Relaxed surfaces of Sc3NbO (Pm-3m)

Miller indices refer to the conventional cell with roughly a = 4.4 Å. A slab's termination, or an adsorbate's site, needn't be the most stable one. Unless it was free, the lattice is the bulk crystal's, which may come from another functional.

A (100) slab with Sc4 beyond the crystal's formula (Nb4O4Sc16, net moment 1.1 μB), relaxed in r2SCAN:
24
Lattice="4.4286 0 0 0 8.8573 0 0 0 23.7573" pbc="T T F"
O 2.214 6.643 7.276
Sc 0 2.214 7.469
Sc 2.214 4.527 7.512
Sc 0 6.643 7.548
Sc 2.214 8.758 7.512
Nb 0 0.069 9.481
Nb 0 4.359 9.481
Sc 2.214 6.643 9.635
Sc 2.214 2.214 9.715
Sc 0 6.643 11.829
O 2.214 6.643 11.82
Sc 2.214 0 11.879
Sc 0 2.214 11.928
O 2.214 2.214 11.937
Sc 2.214 4.429 11.879
Sc 2.214 6.643 14.042
Sc 2.214 2.214 14.123
Nb 0 4.498 14.276
Nb 0 8.788 14.276
Sc 2.214 0.099 16.245
Sc 0 2.214 16.209
Sc 2.214 4.33 16.245
Sc 0 6.643 16.289
O 2.214 2.214 16.481

A (100) slab with Sc2O beyond the crystal's formula (Nb2O3Sc8), relaxed in r2SCAN:
13
Lattice="4.4286 0 0 0 4.4286 0 0 0 23.7573" pbc="T T F"
O 2.214 2.214 7.357
Sc 2.214 0 7.573
Sc 0 2.214 7.573
Nb 0 0 9.609
Sc 2.214 2.214 9.664
Sc 2.214 0 11.879
Sc 0 2.214 11.879
O 2.214 2.214 11.879
Nb 0 0 14.148
Sc 2.214 2.214 14.093
Sc 2.214 0 16.185
Sc 0 2.214 16.185
O 2.214 2.214 16.4

A (100) slab with NbSc5 beyond the crystal's formula (Nb3O2Sc11, net moment 1.2 μB), relaxed in r2SCAN:
16
Lattice="4.4286 0 0 0 4.4286 0 0 0 28.1859" pbc="T T F"
Sc 2.214 0 7.459
Sc 0 2.214 7.459
Nb 0 0 9.376
Sc 2.214 2.214 9.652
O 2.214 2.214 11.813
Sc 2.214 0 11.908
Sc 0 2.214 11.908
Nb 0 0 14.093
Sc 2.214 2.214 14.093
Sc 2.214 0 16.278
Sc 0 2.214 16.278
O 2.214 2.214 16.373
Sc 2.214 2.214 18.534
Nb 0 0 18.81
Sc 2.214 0 20.726
Sc 0 2.214 20.726
